Relaxed point defects in InSc3O10Ba6Se4Cu4 (Amm2)

Each is one defect in a periodic cell, named by the atoms that it adds and removes. Nearby atoms may have rearranged, and its site needn't be the most stable one. Unless it was free, the lattice is the bulk crystal's, which may come from another functional.

Se in place of one Sc atom (Ba24Cu16In4O40Sc11Se17, charge -5), loosely relaxed in r2SCAN:
112
Lattice="11.845 0 0 0 11.8451 0 5.9225 -2.9613 13.954" pbc="T T T"
Ba 3.038 0.026 0.033
O 6 0.025 0.031
Ba 5.991 2.962 0.039
Ba 3.047 5.898 0.019
O 5.987 5.93 0.019
Ba 8.841 0.139 0.077
Ba 11.508 2.965 0.133
Ba 8.838 5.787 0.052
Ba 5.997 8.882 0.11
Sc 2.827 2.966 1.874
O 4.277 4.348 1.948
O 7.569 4.292 1.937
Sc 2.917 8.882 1.888
Sc 9.009 8.885 1.902
O 4.274 1.58 1.956
O 7.565 1.648 1.991
In 11.921 5.997 2.047
O 4.355 7.503 2.03
O 4.35 10.27 2.002
In 11.909 -0.061 2.057
O 7.577 7.493 2.079
O 7.577 10.283 2.067
Se 8.832 2.972 2.249
In 5.898 -0.008 2.301
O 10.449 4.598 2.318
In 5.902 5.929 2.294
O 10.439 1.335 2.365
O 1.477 1.486 2.43
O 1.479 4.446 2.43
O 1.543 7.429 2.402
O 10.423 7.457 2.375
O 1.538 10.344 2.363
O 10.416 10.317 2.379
Ba 5.952 2.96 3.826
Ba 5.974 8.889 3.842
Ba 3.09 0.029 3.929
Ba 8.805 0.038 3.927
Ba 3.094 5.898 3.934
Ba 8.814 5.877 3.909
Ba 11.742 2.964 3.991
Ba 11.869 8.889 4.035
Se 2.998 8.889 5.544
Se 11.88 -0.011 5.629
Se 2.972 2.97 5.583
Se 11.871 5.941 5.602
Se 8.91 8.885 5.571
Se 8.919 2.959 5.864
Se 5.924 -0.02 6.008
Se 5.953 5.944 5.994
Cu 10.305 -1.408 7.01
Cu 13.328 1.496 7
Cu 13.304 4.438 6.98
Cu 10.3 7.31 6.983
Cu 13.393 7.403 6.992
Cu 13.394 10.358 6.989
Cu 10.386 1.354 7.054
Cu 4.38 1.6 7.059
Cu 7.389 1.569 7.141
Cu 4.436 4.312 7.062
Cu 7.386 4.324 7.129
Cu 10.422 4.55 7.067
Cu 4.372 7.53 7.054
Cu 7.535 7.514 7.079
Cu 4.351 10.246 7.085
Cu 7.508 10.234 7.067
Se 11.825 8.868 8.317
Se 11.858 2.966 8.415
Se 14.76 5.906 8.427
Se 8.895 -0.031 8.517
Se 14.736 0.008 8.461
Se 8.927 5.941 8.534
Se 5.932 8.877 8.517
Se 5.875 2.955 8.604
Ba 5.899 -0.01 9.924
Ba 5.923 5.926 9.91
Ba 11.774 -0.009 10.034
Ba 8.911 2.957 9.995
Ba 14.779 2.991 10.015
Ba 14.776 8.845 9.997
Ba 8.917 8.879 10.035
Ba 11.853 5.931 10.062
O 13.259 -1.529 11.533
O 7.386 1.495 11.539
O 7.379 -1.497 11.554
O 16.283 -1.514 11.585
O 13.263 1.514 11.571
O 16.286 1.503 11.637
O 7.402 4.453 11.598
O 16.313 4.464 11.638
O 7.394 7.393 11.637
O 16.31 7.386 11.624
Sc 14.763 -0.008 11.743
O 10.359 4.438 11.713
O 13.336 4.451 11.717
O 10.362 7.404 11.747
O 13.335 7.397 11.717
O 10.314 -1.487 11.804
O 10.312 1.485 11.788
Sc 5.932 2.948 11.903
Sc 8.868 5.915 11.927
Sc 14.834 5.923 11.949
Sc 5.921 8.901 11.916
Sc 8.77 -0.001 11.963
Sc 11.845 2.964 12.04
Sc 11.849 8.881 12.055
O 14.71 -0.049 13.579
Ba 5.915 5.926 13.8
O 8.438 0.002 13.876
O 5.997 3.001 13.877
O 8.667 5.893 13.869
O 15.012 5.921 13.878
O 5.953 8.884 13.887

Se in place of one Sc atom (Ba24Cu16In4O40Sc11Se17, charge -4, atomic moments summing to 0.7 μB), loosely relaxed in r2SCAN:
112
Lattice="11.845 0 0 0 11.8451 0 5.9225 -2.9613 13.954" pbc="T T T"
Ba 3.034 0.035 0.025
O 6.006 0.042 0.021
Ba 6.015 2.933 0.026
Ba 8.848 0.132 0.067
Ba 11.553 2.947 0.1
Ba 8.866 5.723 0.055
Ba 5.987 8.932 0.08
O 4.301 1.601 1.949
Sc 2.861 2.988 1.893
Sc 2.93 8.867 1.903
Sc 8.981 8.854 1.938
O 4.346 10.271 1.944
O 7.557 1.653 2.007
In 11.92 5.986 2.046
O 7.568 10.271 2.038
In 11.902 -0.056 2.055
O 4.338 4.389 2.128
O 7.472 4.365 2.099
In 5.901 5.949 2.135
O 4.394 7.492 2.213
In 5.894 -0.018 2.282
O 10.418 1.369 2.305
Se 8.832 2.965 2.281
O 10.458 4.575 2.317
O 7.518 7.457 2.257
O 1.539 10.337 2.334
O 10.399 10.312 2.349
O 1.488 1.5 2.385
O 1.495 4.449 2.417
O 1.537 7.429 2.385
O 10.415 7.442 2.382
Ba 3.092 0.029 3.922
Ba 8.801 0.047 3.931
Ba 5.948 2.902 3.878
Ba 5.969 8.96 3.894
Ba 11.759 2.97 3.993
Ba 3.044 5.914 3.982
Ba 8.878 5.866 3.97
Ba 11.873 8.894 4.036
Se 3.015 8.902 5.548
Se 11.899 -0.005 5.617
Se 2.988 2.972 5.593
Se 11.9 5.962 5.615
Se 8.919 8.889 5.578
Se 5.949 5.955 5.768
Se 8.938 2.99 5.91
Se 5.939 -0.011 6.02
Cu 10.31 -1.377 6.991
Cu 10.405 1.343 7.049
Cu 13.344 1.51 7.002
Cu 4.488 4.39 7.047
Cu 13.289 4.403 6.987
Cu 10.311 7.327 6.994
Cu 4.422 7.45 7.012
Cu 13.391 7.491 7
Cu 13.394 10.339 6.998
Cu 4.349 1.565 7.063
Cu 7.37 1.617 7.133
Cu 7.276 4.385 7.066
Cu 10.472 4.6 7.083
Cu 7.463 7.488 7.056
Cu 7.515 10.236 7.065
Cu 4.34 10.27 7.096
Se 11.81 8.882 8.334
Se 11.859 2.959 8.423
Se 14.768 5.911 8.376
Se 8.886 -0.033 8.511
Se 14.733 -0.004 8.47
Se 8.879 5.949 8.484
Se 5.919 8.848 8.487
Se 5.854 2.978 8.574
Ba 5.908 -0.018 9.917
Ba 8.896 2.966 9.947
Ba 11.778 -0.012 10.018
Ba 14.778 2.987 9.999
Ba 5.91 5.926 9.953
Ba 11.847 5.94 10.032
Ba 14.78 8.822 10.001
Ba 8.906 8.873 10.034
O 13.265 -1.536 11.532
O 7.391 1.495 11.541
O 7.383 -1.496 11.592
O 16.29 -1.527 11.575
O 13.267 1.509 11.589
O 16.288 1.49 11.627
O 7.4 4.439 11.603
O 16.301 4.446 11.64
Sc 14.77 -0.023 11.736
O 10.353 4.436 11.666
O 13.32 4.449 11.676
O 7.397 7.383 11.662
O 13.327 7.376 11.74
O 16.296 7.369 11.68
O 10.323 -1.486 11.794
O 10.315 1.497 11.752
O 10.361 7.395 11.759
Sc 5.923 2.94 11.899
Sc 8.868 5.901 11.931
Sc 5.921 8.889 11.932
Sc 8.796 0.007 11.95
Sc 11.841 2.967 11.992
Sc 14.82 5.891 11.978
Sc 11.849 8.882 12.042
O 14.718 -0.054 13.58
Ba 5.909 5.916 13.832
O 8.543 0.082 13.884
Ba 8.92 2.928 13.909
O 5.99 2.985 13.875
O 11.879 3.005 13.943
O 8.713 5.798 13.882
O 14.954 5.798 13.915
O 5.958 8.885 13.894

Se in place of one In atom (Ba24Cu16In3O40Sc12Se17, charge +1), loosely relaxed in r2SCAN:
112
Lattice="11.845 0 0 0 11.8451 0 5.9225 -2.9613 13.954" pbc="T T T"
Ba 3.011 -0.001 0.016
Ba 8.833 -0.001 0.017
Ba 11.845 3.012 0.014
Ba 11.844 8.835 0.02
O 11.844 0.002 0.252
Se 11.845 0.008 2.026
Sc 2.982 2.983 1.962
Sc 8.865 2.983 1.962
In 5.921 5.923 2.036
Sc 2.981 8.867 1.962
Sc 8.864 8.865 1.962
In 5.922 0.001 2.076
O 1.436 1.441 2.063
O 10.41 1.441 2.062
In 11.844 5.923 2.079
O 1.446 10.405 2.063
O 10.398 10.403 2.065
O 4.39 1.497 2.295
O 7.456 1.496 2.294
O 1.495 4.391 2.295
O 4.416 4.417 2.273
O 7.429 4.416 2.266
O 10.349 4.391 2.298
O 4.415 7.43 2.267
O 7.427 7.427 2.271
O 1.495 7.455 2.295
O 10.348 7.454 2.296
O 7.452 10.349 2.29
O 4.392 10.35 2.293
Ba 2.927 -0.001 3.995
Ba 8.917 0 3.993
Ba 11.845 2.931 4.001
Ba 5.924 2.959 4.013
Ba 2.959 5.924 4.013
Ba 8.887 5.922 4.015
Ba 5.923 8.885 4.01
Ba 11.846 8.922 3.993
Se 5.919 -0.004 5.56
Se 2.956 2.953 5.561
Se 8.889 2.95 5.566
Se 5.921 5.926 5.579
Se 11.845 5.925 5.572
Se 2.956 8.89 5.557
Se 8.895 8.895 5.564
Se 11.843 -0.003 5.667
Cu 4.431 -1.482 6.987
Cu 7.408 -1.475 6.978
Cu 4.43 1.472 6.979
Cu 7.405 1.468 6.98
Cu 10.336 1.486 6.994
Cu 13.356 1.495 6.996
Cu 4.439 4.443 6.99
Cu 7.397 4.445 6.984
Cu 10.363 4.432 6.983
Cu 13.327 4.439 6.974
Cu 4.438 7.414 6.985
Cu 7.406 7.414 6.992
Cu 10.366 7.423 6.983
Cu 13.329 7.419 6.989
Cu 10.336 10.342 7.028
Cu 13.35 10.338 6.989
Se 8.861 -0.006 8.397
Se 14.821 -0.01 8.39
Se 5.921 2.956 8.357
Se 11.848 2.964 8.375
Se 8.88 5.929 8.362
Se 14.811 5.93 8.365
Se 5.923 8.888 8.368
Se 11.849 8.878 8.391
Ba 5.919 -0.014 10.005
Ba 11.845 -0.007 9.96
Ba 8.873 2.963 9.968
Ba 14.814 2.961 9.967
Ba 5.921 5.934 10.001
Ba 11.843 5.927 9.966
Ba 8.867 8.88 10.008
Ba 14.821 8.881 10.008
O 10.357 -1.479 11.689
O 13.33 -1.48 11.688
O 7.402 1.475 11.693
O 10.359 1.476 11.674
O 13.328 1.475 11.679
O 16.283 1.474 11.69
O 7.402 4.446 11.686
O 10.358 4.444 11.679
O 13.329 4.444 11.677
O 16.283 4.447 11.686
O 10.356 7.398 11.69
O 13.33 7.399 11.692
O 7.382 -1.502 11.794
O 16.306 -1.503 11.795
O 7.381 7.421 11.792
O 16.307 7.422 11.79
Sc 11.843 2.959 11.934
Sc 8.886 0.003 11.969
Sc 14.8 0.001 11.969
Sc 5.918 2.96 11.969
Sc 8.884 5.916 11.972
Sc 14.8 5.916 11.972
Sc 11.842 8.882 11.964
Sc 5.922 8.882 12.091
O 8.932 0.048 13.948
Ba 11.845 0.018 13.898
O 14.76 0.046 13.947
O 5.92 2.963 13.932
Ba 8.903 2.961 13.902
O 11.842 2.96 13.894
Ba 14.783 2.96 13.902
O 8.929 5.873 13.947
Ba 11.844 5.901 13.901
O 14.76 5.872 13.948
O 11.843 8.887 13.929

Ba in place of one O atom (Ba25Cu16In4O39Sc12Se16, charge +2), loosely relaxed in r2SCAN:
112
Lattice="11.845 0 0 0 11.8451 0 5.9225 -2.9613 13.954" pbc="T T T"
O 8.967 8.97 0.024
O 11.69 11.683 0.019
Ba 8.978 0.043 0.116
O 3.198 3.208 0.064
Ba 11.886 8.979 0.12
Ba 1.382 1.431 0.946
Sc 8.802 3.006 1.901
Sc 3.005 8.804 1.915
In 5.87 0.019 1.983
In 11.862 5.867 1.985
In 5.982 5.982 2.039
Sc 8.904 8.904 2.028
Sc 3.27 3.27 2.073
O 4.102 1.423 2.225
O 7.267 1.571 2.241
O 10.182 1.567 2.232
O 1.418 4.096 2.234
O 10.31 4.442 2.174
O 1.579 7.249 2.242
O 7.466 7.463 2.226
O 4.434 10.319 2.173
O 7.423 4.462 2.345
O 4.466 7.427 2.349
O 10.383 7.423 2.266
O 1.548 10.149 2.279
O 7.42 10.381 2.267
O 4.545 4.551 2.547
O 10.275 10.277 2.588
In 11.73 -0.144 2.849
Ba 8.901 5.929 4
Ba 5.939 8.897 4.001
Ba 2.965 -0.184 4.109
Ba 8.725 0.03 4.075
Ba 5.997 2.961 4.125
Ba 11.655 2.961 4.112
Ba 2.967 5.989 4.14
Ba 11.872 8.708 4.085
Se 2.927 2.892 5.416
Se 5.869 -0.021 5.646
Se 5.929 5.899 5.623
Se 8.847 8.811 5.608
Se 8.826 2.966 5.686
Se 11.842 5.858 5.655
Se 2.986 8.822 5.666
Se 11.778 -0.111 5.905
Cu 7.452 -1.483 6.988
Cu 10.294 1.525 7.033
Cu 4.399 1.575 6.984
Cu 13.359 1.572 6.986
Cu 4.342 4.338 6.979
Cu 13.452 4.345 6.957
Cu 7.462 4.553 7.028
Cu 4.581 7.438 6.994
Cu 7.359 7.389 7.006
Cu 10.413 7.406 7.05
Cu 7.339 1.434 7.056
Cu 10.273 4.498 7.054
Cu 13.235 7.423 7.067
Cu 10.205 10.227 7.054
Cu 13.427 10.248 7.074
Cu 4.407 10.341 7.056
Se 14.829 5.944 8.297
Se 8.829 -0.008 8.435
Se 14.818 0.05 8.399
Se 5.911 3.001 8.369
Se 11.844 3.008 8.351
Se 5.96 8.945 8.417
Se 8.9 5.978 8.466
Se 11.837 8.87 8.482
Ba 5.919 0.027 9.939
Ba 11.788 0.027 9.858
Ba 8.887 2.926 9.904
Ba 14.771 3.035 9.948
Ba 11.908 5.894 9.948
Ba 5.919 6.001 9.934
Ba 14.879 8.893 9.943
Ba 8.882 8.914 9.967
O 13.315 -1.443 11.558
O 10.351 1.484 11.629
O 13.272 1.489 11.586
O 16.227 1.568 11.597
O 10.361 4.407 11.609
O 7.424 4.45 11.574
O 16.286 4.512 11.612
O 10.433 7.36 11.62
O 13.386 7.411 11.623
O 16.31 7.438 11.634
O 10.358 -1.489 11.705
O 16.297 -1.401 11.69
O 7.371 1.494 11.699
O 7.467 7.431 11.693
Sc 14.708 0.025 11.812
Sc 5.91 3.103 11.842
O 13.345 4.468 11.789
Sc 8.897 5.851 11.824
Sc 11.968 8.882 11.831
Sc 11.836 2.962 11.927
Sc 8.902 0.038 12.028
Sc 14.865 5.989 11.977
Sc 5.915 8.885 12.037
O 7.412 -1.451 12.115
Ba 17.31 0.465 13.566
Ba 9.327 8.462 13.591
Ba 11.895 -0.009 13.756
O 14.688 0.093 13.838
O 5.894 3.048 13.826
Ba 8.873 3.027 13.778
O 11.92 8.872 13.824
O 11.806 2.927 13.899
Ba 14.761 3.089 13.916
O 8.955 5.826 13.851
Ba 11.96 5.892 13.906

Ba in place of one O atom (Ba25Cu16In4O39Sc12Se16, charge +4), loosely relaxed in r2SCAN:
112
Lattice="11.845 0 0 0 11.8451 0 5.9225 -2.9613 13.954" pbc="T T T"
O 9.271 3.355 0.014
O 2.904 8.818 0.008
Ba 3.062 11.775 0.002
Ba 11.242 5.311 0.176
O 1.327 4.509 1.948
O 10.432 7.246 1.941
In 5.944 0.02 2.041
Sc 2.945 2.977 1.954
Sc 8.94 3.022 1.955
Sc 2.947 8.868 2.016
Sc 8.898 8.865 1.965
In 11.849 -0.082 2.076
O 7.468 1.545 2.123
In 5.838 5.926 2.074
O 1.501 1.489 2.226
O 4.426 1.536 2.247
O 10.366 1.473 2.187
O 7.39 4.444 2.19
O 7.408 7.42 2.231
O 4.429 10.349 2.224
O 4.332 4.444 2.328
O 1.526 10.333 2.339
O 7.458 10.348 2.254
O 10.365 10.258 2.319
O 1.507 7.428 2.435
O 4.409 7.445 2.353
O 10.362 4.444 2.52
In 11.909 5.988 2.945
Ba 2.998 0.018 3.99
Ba 8.879 0.012 3.965
Ba 11.849 2.845 4.025
Ba 5.929 2.957 3.966
Ba 8.759 5.92 4.035
Ba 5.937 8.919 4.001
Ba 3.087 5.958 4.134
Ba 11.885 9.012 4.13
Se 8.884 8.907 5.5
Se 5.947 0.036 5.622
Se 11.845 0.013 5.644
Se 8.859 2.946 5.567
Se 2.984 2.953 5.56
Se 11.855 5.941 5.608
Se 3.011 8.94 5.565
Se 5.929 5.919 5.693
Cu 10.279 -1.463 6.997
Cu 4.443 -1.448 6.996
Cu 13.412 -1.442 7.001
Cu 4.421 1.467 6.984
Cu 7.445 1.468 6.98
Cu 10.3 1.452 6.978
Cu 13.391 1.473 6.997
Cu 13.401 4.342 7.002
Cu 4.432 4.368 6.998
Cu 7.393 4.358 6.984
Cu 10.297 4.355 6.983
Cu 4.406 7.488 7.009
Cu 7.462 7.504 6.991
Cu 10.235 7.555 7.025
Cu 7.452 10.36 6.976
Cu 13.485 7.566 7.066
Se 11.839 2.958 8.334
Se 8.904 5.917 8.312
Se 11.853 8.898 8.329
Se 8.872 -0.002 8.424
Se 14.827 0.017 8.414
Se 14.79 5.91 8.355
Se 5.936 8.894 8.371
Se 5.916 2.948 8.485
Ba 8.948 2.967 9.885
Ba 5.929 5.991 9.851
Ba 5.924 -0.107 9.955
Ba 11.876 -0.01 9.98
Ba 14.695 2.963 9.965
Ba 11.835 5.952 9.95
Ba 8.917 8.87 9.986
Ba 14.801 8.917 10.007
Sc 5.95 2.993 11.272
O 10.308 1.486 11.616
O 16.324 1.517 11.552
O 10.312 4.44 11.601
O 7.403 7.344 11.6
O 16.295 7.337 11.614
O 7.416 -1.529 11.715
O 10.384 -1.461 11.68
O 7.361 4.4 11.683
O 13.28 4.452 11.708
O 10.358 7.391 11.744
O 13.347 7.415 11.678
O 16.317 -1.504 11.772
O 13.377 -1.431 11.833
O 13.304 1.509 11.765
Sc 8.89 -0.01 11.947
O 7.3 1.528 11.888
Sc 11.726 2.968 11.898
O 16.331 4.335 11.889
Sc 5.931 8.759 11.894
Sc 14.878 0.07 12.012
Sc 8.865 5.9 11.962
Sc 14.796 5.925 11.955
Sc 11.864 8.895 11.958
Ba 6.121 -0.607 13.886
O 8.948 -0.041 13.931
Ba 11.812 -0.049 13.924
Ba 8.955 2.952 13.926
O 11.631 2.994 13.893
Ba 14.194 3.16 13.892
Ba 5.916 5.996 13.925
Ba 11.779 6.022 13.947
O 14.76 5.983 13.938
O 5.956 8.672 13.892
Ba 14.764 8.847 13.938
O 11.829 8.864 13.903

Ba in place of one O atom (Ba25Cu16In4O39Sc12Se16, charge -2), loosely relaxed in r2SCAN:
112
Lattice="11.845 0 0 0 11.8451 0 5.9225 -2.9613 13.954" pbc="T T T"
Ba 2.884 5.893 0.038
Ba 2.981 11.769 0.042
Ba 11.855 8.911 0.108
Ba 10.962 5.214 0.656
O 10.22 1.51 1.763
Sc 2.954 3.008 1.875
Sc 8.8 2.952 1.937
O 1.334 4.351 1.862
O 10.164 7.245 1.871
Sc 3 8.84 1.913
Sc 8.812 8.814 1.863
In 5.929 0.006 2.034
O 1.643 1.505 1.954
In 5.797 5.917 1.998
O 10.284 10.126 2.043
O 1.635 10.279 2.042
O 7.28 4.429 2.192
O 7.307 7.402 2.207
O 4.452 10.339 2.224
In 11.826 -0.031 2.259
O 4.444 1.535 2.264
O 7.404 1.492 2.303
O 1.544 7.49 2.292
O 7.432 10.348 2.286
O 4.307 4.475 2.391
O 4.405 7.418 2.413
O 10.113 4.15 2.802
In 11.989 6.087 3.249
Ba 2.881 0.016 3.874
Ba 8.997 -0.014 3.881
Ba 11.823 2.759 3.935
Ba 5.901 2.965 3.979
Ba 8.783 5.9 3.993
Ba 5.938 8.898 3.966
Ba 11.895 9.188 4.01
Ba 3.08 5.973 4.157
Se 5.921 -0.015 5.503
Se 2.958 2.938 5.479
Se 8.894 8.915 5.506
Se 8.833 2.873 5.629
Se 3.021 8.953 5.582
Se 5.929 5.939 5.682
Se 11.89 -0.005 6.058
Se 11.911 5.934 6.297
Cu 4.473 1.487 6.932
Cu 4.475 -1.381 6.986
Cu 7.418 -1.415 6.966
Cu 7.337 1.395 6.974
Cu 4.419 4.333 6.997
Cu 10.232 4.277 7.037
Cu 7.398 4.373 6.991
Cu 7.455 7.501 6.996
Cu 10.237 7.59 7.041
Cu 10.317 1.58 7.073
Cu 13.5 1.588 7.083
Cu 13.538 4.244 7.096
Cu 4.438 7.478 7.051
Cu 13.515 7.65 7.133
Cu 10.261 10.253 7.082
Cu 13.515 10.317 7.116
Se 8.842 -0.028 8.445
Se 5.9 2.926 8.373
Se 8.828 5.948 8.387
Se 14.903 5.928 8.449
Se 5.947 8.93 8.378
Se 14.918 0.045 8.475
Se 11.895 2.947 8.521
Se 11.876 8.932 8.526
Ba 11.856 5.954 9.829
Ba 11.911 0.008 9.894
Ba 8.886 2.953 9.86
Ba 5.942 5.933 9.929
Ba 5.951 -0.013 10.036
Ba 14.862 2.972 10.029
Ba 8.905 8.876 9.996
Ba 14.848 8.952 10.03
O 10.373 1.464 11.522
O 7.475 4.476 11.491
O 10.355 4.467 11.492
O 10.424 -1.461 11.602
O 7.472 1.467 11.645
O 13.28 4.472 11.619
O 7.43 7.371 11.627
O 13.336 7.437 11.581
O 16.284 7.396 11.645
O 7.448 -1.533 11.724
O 13.323 1.531 11.675
Sc 6.076 3.033 11.747
O 10.393 7.404 11.685
O 16.321 -1.486 11.791
O 13.375 -1.416 11.771
O 16.364 1.511 11.764
Sc 11.713 2.978 11.777
O 16.296 4.448 11.82
Sc 8.948 -0.003 11.88
Sc 8.906 5.904 11.882
Sc 14.796 5.953 11.881
Sc 5.954 8.769 11.949
Sc 11.876 8.909 11.905
Sc 14.862 0.086 12.011
O 9.098 0.031 13.846
Ba 11.842 -0.04 13.84
O 11.62 3.007 13.8
Ba 14.155 3.201 13.761
Ba 11.777 6.043 13.815
O 14.565 5.973 13.835
Ba 6.15 -0.543 13.859
O 14.839 0.403 13.941
O 8.982 5.802 13.864
O 5.99 8.709 13.899
O 11.86 8.89 13.876
Ba 14.862 8.816 13.951

Ba in place of one O atom (Ba25Cu16In4O39Sc12Se16, charge +3, atomic moments summing to 0.7 μB), loosely relaxed in r2SCAN:
112
Lattice="11.845 0 0 0 11.8451 0 5.9225 -2.9613 13.954" pbc="T T T"
O 8.933 8.944 0.016
Ba 8.936 0.014 0.078
O 3.201 3.221 0.089
Ba 11.856 8.949 0.068
O 11.671 11.693 0.095
Ba 1.41 1.428 1.016
Sc 8.854 2.98 1.921
Sc 2.974 8.854 1.917
In 5.872 0.022 1.98
In 11.865 5.872 1.98
In 5.978 5.982 2.032
Sc 8.861 8.866 2.014
Sc 3.293 3.299 2.088
O 10.348 4.4 2.196
O 10.354 7.392 2.246
O 4.397 10.351 2.188
O 4.147 1.458 2.252
O 7.338 1.533 2.252
O 10.327 1.513 2.296
O 1.453 4.147 2.269
O 7.45 4.43 2.28
O 1.531 7.335 2.252
O 7.438 7.442 2.257
O 4.426 7.453 2.282
O 1.507 10.33 2.278
O 7.388 10.357 2.253
O 4.566 4.574 2.575
O 10.217 10.224 2.599
In 11.632 -0.212 2.76
Ba 8.898 5.911 3.997
Ba 5.91 8.897 3.995
Ba 2.995 -0.15 4.139
Ba 8.689 -0.007 4.1
Ba 6.014 2.951 4.115
Ba 2.949 6.012 4.127
Ba 11.832 8.689 4.097
Ba 11.692 3.003 4.157
Se 2.939 2.916 5.414
Se 5.917 5.906 5.614
Se 2.954 8.846 5.646
Se 8.835 8.808 5.619
Se 11.792 -0.085 5.717
Se 5.851 -0.018 5.659
Se 8.839 2.954 5.671
Se 11.832 5.862 5.673
Cu 10.323 1.48 6.996
Cu 4.394 1.588 6.986
Cu 13.396 1.558 6.99
Cu 4.36 4.352 6.98
Cu 13.458 4.357 6.965
Cu 7.459 4.555 7.017
Cu 7.356 7.359 7.012
Cu 4.56 7.46 6.984
Cu 4.406 10.293 7.049
Cu 10.245 10.252 7.025
Cu 7.422 10.356 6.98
Cu 7.337 1.445 7.055
Cu 10.252 4.488 7.05
Cu 10.374 7.401 7.056
Cu 13.25 7.406 7.069
Cu 13.376 10.285 7.06
Se 11.849 2.975 8.311
Se 14.834 5.946 8.303
Se 8.852 -0.009 8.383
Se 14.803 0.035 8.365
Se 5.913 3.004 8.369
Se 5.965 8.934 8.416
Se 11.839 8.891 8.439
Se 8.895 5.962 8.476
Ba 5.915 0.032 9.913
Ba 11.794 0.028 9.896
Ba 8.894 2.921 9.907
Ba 11.902 5.893 9.937
Ba 5.915 6.009 9.944
Ba 8.885 8.91 9.949
Ba 14.886 8.891 9.95
Ba 14.775 3.022 9.951
O 13.331 -1.45 11.572
O 10.355 1.487 11.645
O 13.289 1.481 11.626
O 16.238 1.556 11.598
O 10.359 4.416 11.626
O 7.423 4.455 11.58
O 16.29 4.506 11.624
O 10.431 7.367 11.605
O 13.381 7.413 11.616
O 10.352 -1.486 11.694
O 16.324 -1.406 11.68
O 7.377 1.478 11.677
O 16.31 7.44 11.687
O 7.458 7.451 11.697
Sc 14.731 0.014 11.834
Sc 5.916 3.095 11.834
O 13.34 4.464 11.765
Sc 8.89 5.863 11.823
Sc 11.967 8.886 11.829
Sc 11.84 2.963 11.931
Sc 14.85 5.976 11.972
Sc 8.911 0.043 12.057
Sc 5.915 8.891 12.094
O 7.422 -1.45 12.244
Ba 17.379 0.435 13.537
Ba 9.315 8.499 13.556
Ba 11.923 0.004 13.78
O 5.918 3.035 13.823
Ba 8.885 3.056 13.784
O 11.918 8.886 13.822
O 14.744 0.038 13.863
O 11.811 2.935 13.898
Ba 14.765 3.054 13.907
O 8.917 5.864 13.858
Ba 11.927 5.887 13.896

Ba in place of one O atom (Ba25Cu16In4O39Sc12Se16, charge +1, atomic moments summing to 0.7 μB), loosely relaxed in r2SCAN:
112
Lattice="11.845 0 0 0 11.8451 0 5.9225 -2.9613 13.954" pbc="T T T"
Ba 6.045 8.885 0.008
O 9.013 8.958 0.019
Ba 8.975 0.056 0.135
Ba 0.051 8.986 0.112
Ba 1.18 1.48 0.961
Sc 8.884 3.029 1.862
Sc 2.998 8.757 1.925
Sc 3.187 3.289 1.985
In 5.991 5.945 2.049
In 11.876 5.871 1.961
Sc 8.937 8.89 2.024
In 5.906 0.009 2.091
O 3.619 1.37 2.051
O 7.405 1.625 2.1
O 4.446 10.194 2.064
O 10.293 1.592 2.198
O 10.351 4.461 2.19
O 7.47 7.455 2.225
O 7.487 10.344 2.21
O 1.405 4.156 2.297
O 1.585 7.229 2.268
O 10.401 7.415 2.27
O 1.553 10.11 2.328
O 7.471 4.465 2.353
O 4.461 7.359 2.377
O 4.599 4.443 2.514
O 10.298 10.261 2.653
In 11.802 -0.209 2.992
Ba 8.717 0.031 4.03
Ba 8.917 5.925 3.988
Ba 5.946 8.911 3.967
Ba 3.085 -0.169 4.052
Ba 6.018 2.887 4.072
Ba 11.7 2.947 4.123
Ba 2.984 5.928 4.124
Ba 11.884 8.662 4.099
Se 2.937 2.872 5.445
Se 5.926 5.89 5.61
Se 8.847 8.802 5.602
Se 8.835 2.973 5.675
Se 11.843 5.841 5.66
Se 2.98 8.804 5.654
Se 5.904 -0.044 5.832
Se 11.752 -0.13 5.95
Cu 10.236 1.497 7.047
Cu 13.388 1.497 6.993
Cu 4.372 1.594 7.002
Cu 4.35 4.332 6.976
Cu 13.457 4.346 6.962
Cu 7.463 4.572 7.016
Cu 7.359 7.397 6.996
Cu 4.606 7.486 6.981
Cu 7.508 10.325 7.049
Cu 7.425 1.459 7.071
Cu 10.278 4.5 7.055
Cu 10.408 7.41 7.058
Cu 13.22 7.394 7.066
Cu 10.189 10.188 7.079
Cu 4.371 10.267 7.076
Cu 13.45 10.255 7.076
Se 11.844 2.992 8.331
Se 14.833 5.957 8.295
Se 14.804 0.036 8.441
Se 5.926 3.024 8.384
Se 8.853 -0.016 8.504
Se 8.905 5.992 8.46
Se 5.971 8.924 8.46
Se 11.842 8.867 8.484
Ba 5.905 0.038 9.878
Ba 11.79 0.024 9.877
Ba 8.896 2.959 9.894
Ba 14.759 3.049 9.928
Ba 5.921 6.009 9.918
Ba 11.899 5.91 9.976
Ba 8.889 8.919 10.028
Ba 14.84 8.897 9.967
O 16.223 1.6 11.537
O 13.3 -1.434 11.614
O 7.354 1.532 11.635
O 10.342 1.51 11.617
O 13.266 1.506 11.577
O 10.361 4.429 11.623
O 7.43 4.478 11.555
O 16.278 4.53 11.589
O 16.291 7.441 11.589
O 10.357 -1.467 11.745
O 16.282 -1.384 11.669
O 7.452 7.433 11.69
O 10.42 7.386 11.677
O 13.367 7.419 11.671
Sc 14.702 0.039 11.792
Sc 5.913 3.146 11.794
O 13.349 4.473 11.78
Sc 11.835 2.973 11.932
Sc 8.898 5.894 11.851
Sc 11.938 8.89 11.913
O 7.373 -1.425 12.043
Sc 8.877 0.049 11.991
Sc 14.862 5.999 11.981
Sc 5.902 8.885 11.997
Ba 17.354 0.533 13.448
Ba 8.874 3.051 13.724
Ba 9.289 8.504 13.748
Ba 11.904 -0.011 13.793
O 14.738 0.172 13.802
O 5.905 3.081 13.792
O 11.821 2.921 13.902
Ba 14.754 3.097 13.908
O 8.9 5.818 13.86
O 17.592 8.661 13.92
O 11.895 8.884 13.893
O 9.01 0.334 13.951
